Relaxed point defects in In2PAs (R3m)

Each is one defect in a periodic cell, named by the atoms that it adds and removes. Nearby atoms may have rearranged, and its site needn't be the most stable one. Unless it was free, the lattice is the bulk crystal's, which may come from another functional.

In in place of one As atom (As11In25P12, charge -2), loosely relaxed in r2SCAN:
48
Lattice="-8.4935 2.4519 -6.9376 -2.1234 -8.5815 -6.9376 -10.6169 1.2259 6.9376" pbc="T T T"
P -10.671 -6.166 -11.236
In -10.597 -3.685 -10.519
As -14.81 -3.669 -7.904
As -10.593 -3.725 -7.881
As -6.266 -3.62 -7.883
As -4.296 -7.405 -7.814
As -8.565 -0.027 -7.819
In -12.739 -4.925 -6.997
In -8.391 -4.85 -7.024
In -16.96 -4.815 -6.888
In -10.651 -1.29 -6.946
In -8.517 2.43 -6.86
P -12.767 -4.911 -4.464
P -8.463 -4.889 -4.495
P -4.232 -4.911 -4.396
P -14.852 -1.219 -4.403
P -10.638 -1.25 -4.385
P -6.367 -1.215 -4.4
P -12.771 2.446 -4.385
P -16.934 -4.919 -4.318
P -19.096 -1.183 -4.325
In -10.604 -6.123 -3.661
In -6.384 -6.118 -3.598
In -12.756 -2.493 -3.556
In -8.49 -2.474 -3.603
In -4.248 -2.455 -3.575
In -16.974 -2.447 -3.578
In -14.908 1.236 -3.556
In -6.362 1.24 -3.582
In -14.83 -6.146 -3.517
In -10.668 1.196 -3.537
In -10.655 -6.165 -0.995
As -8.466 -2.411 -0.97
As -12.675 -2.481 -0.911
As -4.244 -2.451 -0.932
As -10.688 1.186 -0.909
As -14.857 1.299 -0.913
As -6.396 1.263 -0.945
In -8.513 0.009 -0.062
In -14.803 -3.708 -0.028
In -10.531 -3.711 0.039
In -6.372 -3.673 -0.039
In -12.833 -0.053 -0.015
In -4.312 0.002 -0.009
In -16.983 0.067 -0.032
P -8.513 -0.023 2.471
P -12.747 -0.007 2.56
In -10.613 -1.2 3.414

In in place of one As atom (As11In25P12, charge -1, atomic moments summing to 0.6 μB), loosely relaxed in r2SCAN:
48
Lattice="-8.4935 2.4519 -6.9376 -2.1234 -8.5815 -6.9376 -10.6169 1.2259 6.9376" pbc="T T T"
P -10.627 -6.139 -11.178
In -10.607 -3.645 -10.491
As -14.917 -3.677 -7.906
As -10.623 -3.661 -7.864
As -6.326 -3.651 -7.896
As -4.222 -7.366 -7.825
As -8.49 0.028 -7.826
In -12.794 -4.879 -7.023
In -8.458 -4.887 -7.043
In -17.021 -4.952 -6.858
In -10.616 -1.225 -6.936
In -8.535 2.431 -6.763
P -12.767 -4.887 -4.489
P -8.479 -4.898 -4.515
P -4.245 -4.903 -4.389
P -14.847 -1.219 -4.408
P -10.615 -1.232 -4.381
P -6.366 -1.231 -4.39
P -12.742 2.453 -4.381
P -16.934 -4.927 -4.307
P -19.101 -1.176 -4.309
In -10.623 -6.134 -3.736
In -6.401 -6.113 -3.607
In -12.74 -2.477 -3.576
In -8.492 -2.493 -3.606
In -4.241 -2.452 -3.574
In -16.967 -2.445 -3.59
In -14.884 1.235 -3.578
In -6.335 1.211 -3.553
In -14.807 -6.138 -3.539
In -10.653 1.203 -3.528
In -10.624 -6.142 -1.055
As -8.521 -2.501 -0.968
As -12.731 -2.428 -0.93
As -4.24 -2.45 -0.932
As -14.836 1.219 -0.933
As -10.634 1.216 -0.909
As -6.359 1.208 -0.927
In -8.5 -0.06 -0.085
In -14.84 -3.664 -0.017
In -6.379 -3.682 -0.032
In -16.964 0.017 -0.018
In -12.763 -0.015 -0.002
In -4.245 -0.003 0.002
In -10.675 -3.691 0.076
P -8.491 -0.036 2.45
P -12.733 -0.001 2.567
In -10.592 -1.181 3.397

As in place of one In atom (As25In47P24, charge +2), relaxed in r2SCAN:
96
Lattice="4.2468 -12.2593 -6.9376 8.4935 -9.8075 6.9376 -10.6169 -11.0334 0" pbc="T T T"
P 4.251 -12.252 -4.583
P -2.105 -23.281 -4.361
P -4.228 -19.599 -4.365
P 0.014 -19.608 -4.385
P 2.129 -15.952 -4.377
P 6.378 -15.96 -4.363
P -2.116 -15.937 -4.386
P -0.013 -12.247 -4.381
P 2.109 -8.559 -4.368
In -4.203 -24.541 -3.614
In 0.024 -24.518 -3.554
In -6.369 -20.784 -3.612
In -2.099 -20.824 -3.556
In 2.13 -20.838 -3.56
In -0.007 -17.167 -3.557
In 4.247 -17.186 -3.552
In -4.239 -17.138 -3.554
In -2.135 -13.489 -3.567
In 2.087 -13.502 -3.625
In -0.02 -9.791 -3.563
As 2.151 -13.46 -0.985
As 6.35 -13.483 -0.97
As 4.233 -9.818 -0.969
As 2.129 -28.165 -0.948
As -0.002 -24.515 -0.921
As 4.252 -24.512 -0.944
As 10.721 -20.893 -0.872
As -2.111 -20.836 -0.923
As 2.153 -20.843 -0.921
As 6.428 -20.832 -0.943
As -4.246 -17.161 -0.921
As 0.008 -17.154 -0.922
As 4.236 -17.178 -0.916
As 8.509 -17.191 -0.919
As -6.345 -13.486 -0.939
As -2.122 -13.474 -0.935
As -4.294 -9.783 -0.925
As -0.032 -9.797 -0.93
As -2.101 -6.087 -0.938
As 2.104 -6.095 -0.922
As 0.009 -2.337 -0.876
In 0.045 -29.378 0.031
In 4.2 -29.39 0.038
In 6.336 -25.776 -0.003
In -2.124 -25.735 -0.012
In 2.13 -25.712 0.002
In -4.245 -22.06 -0.04
In 0.02 -22.06 -0.019
In 4.288 -22.063 -0.011
In 8.493 -22.123 0.019
In -6.367 -18.383 -0.01
In -2.116 -18.379 -0.019
In 2.108 -18.401 0.019
In 6.366 -18.388 0.003
In -8.437 -14.686 0.036
In -4.221 -14.714 0.004
In 0.017 -14.69 -0.039
In 4.239 -14.717 -0.025
In -6.363 -11.075 0.043
In -2.159 -11.028 -0.002
In 2.1 -11.022 -0.028
In -4.236 -7.327 0
In -0.005 -7.349 0.001
In -2.167 -3.647 0.023
P 0.02 -22.071 2.549
P 4.256 -22.054 2.547
P -2.115 -18.367 2.547
P 0.015 -14.697 2.524
P 4.238 -14.713 2.534
P 2.121 -11.03 2.529
P 6.359 -11.04 2.53
P 2.13 -25.74 2.556
P 2.096 -18.401 2.594
P 6.358 -18.378 2.557
P -4.242 -14.704 2.557
P 8.484 -14.679 2.57
P -2.123 -11.024 2.553
P 0.009 -7.364 2.555
P 4.279 -7.376 2.571
In -2.119 -23.239 3.33
In -4.193 -19.638 3.33
In -0.04 -19.636 3.342
In -2.106 -15.907 3.346
In 4.229 -12.265 3.338
In 0.001 -26.934 3.374
In 2.149 -23.29 3.356
In 4.239 -19.611 3.374
In -6.34 -15.948 3.376
In 2.114 -15.932 3.36
In 6.359 -15.923 3.36
In 0 -12.251 3.354
In 2.135 -8.587 3.356
As 2.101 -15.982 6
As 4.217 -12.285 5.982
As -0.102 -19.671 6.073
As -2.119 -20.835 6.915

P in place of one In atom (As24In47P25, charge +2), relaxed in r2SCAN:
96
Lattice="4.2468 -12.2593 -6.9376 8.4935 -9.8075 6.9376 -10.6169 -11.0334 0" pbc="T T T"
P 4.256 -12.247 -4.704
P -2.1 -23.271 -4.367
P -4.222 -19.595 -4.373
P 0.021 -19.6 -4.39
P 6.383 -15.958 -4.368
P -2.11 -15.933 -4.392
P 2.137 -15.946 -4.385
P -0.007 -12.24 -4.389
P 2.109 -8.551 -4.379
In 2.101 -13.492 -3.658
In -4.203 -24.534 -3.644
In 0.028 -24.511 -3.557
In -6.368 -20.784 -3.643
In -2.093 -20.816 -3.56
In 2.137 -20.83 -3.563
In 0.001 -17.16 -3.561
In 4.252 -17.182 -3.554
In -4.235 -17.133 -3.559
In -2.128 -13.483 -3.575
In -0.019 -9.784 -3.57
As 2.134 -28.16 -0.957
As 4.259 -24.507 -0.954
As 6.356 -13.472 -0.993
As 2.172 -13.443 -1.013
As 4.24 -9.808 -0.993
As 0.005 -24.507 -0.924
As -2.1 -20.825 -0.926
As 2.169 -20.837 -0.923
As 6.455 -20.828 -0.947
As -4.238 -17.15 -0.925
As 4.242 -17.173 -0.916
As 8.523 -17.19 -0.92
As 0.019 -17.141 -0.925
As -6.339 -13.477 -0.944
As -2.111 -13.463 -0.942
As -4.306 -9.775 -0.927
As -0.032 -9.786 -0.937
As -2.093 -6.066 -0.942
As 2.107 -6.073 -0.923
As 10.814 -20.942 -0.843
As 0.013 -2.227 -0.844
In -4.239 -22.05 -0.051
In 0.039 -14.67 -0.058
In 0.06 -29.394 0.02
In 4.19 -29.409 0.031
In 6.337 -25.782 -0.009
In -2.118 -25.727 -0.017
In 2.137 -25.707 -0.004
In 0.032 -22.051 -0.021
In 4.307 -22.059 -0.016
In 8.524 -22.122 0.011
In -6.36 -18.373 -0.016
In -2.105 -18.366 -0.022
In 2.112 -18.396 0.025
In 6.375 -18.383 -0.001
In -8.445 -14.658 0.029
In -4.21 -14.702 -0.002
In 4.252 -14.707 -0.036
In -6.385 -11.066 0.037
In -2.163 -11.016 -0.009
In 2.109 -11.007 -0.041
In -4.23 -7.315 -0.006
In -0.001 -7.337 -0.005
In -2.15 -3.619 0.015
P 0.025 -22.065 2.548
P 4.262 -22.05 2.542
P -2.109 -18.357 2.545
P 0.026 -14.687 2.508
P 4.242 -14.707 2.525
P -2.12 -11.016 2.547
P 2.127 -11.021 2.518
P 6.362 -11.035 2.522
P 0.017 -7.359 2.55
P 2.135 -25.737 2.55
P 2.089 -18.402 2.603
P 6.358 -18.37 2.554
P -4.236 -14.694 2.552
P 8.487 -14.66 2.572
P 4.296 -7.375 2.572
In -2.116 -23.216 3.343
In -4.175 -19.639 3.34
In -2.096 -15.895 3.336
In 4.232 -12.26 3.33
In 0.006 -12.243 3.343
In 0.003 -26.926 3.371
In 2.154 -23.287 3.352
In -0.051 -19.638 3.358
In 4.24 -19.607 3.372
In -6.332 -15.943 3.373
In 2.118 -15.928 3.354
In 6.364 -15.915 3.356
In 2.146 -8.58 3.351
As 2.093 -15.992 5.994
As 4.218 -12.285 5.975
As -0.19 -19.719 6.106
P -2.115 -20.83 6.927
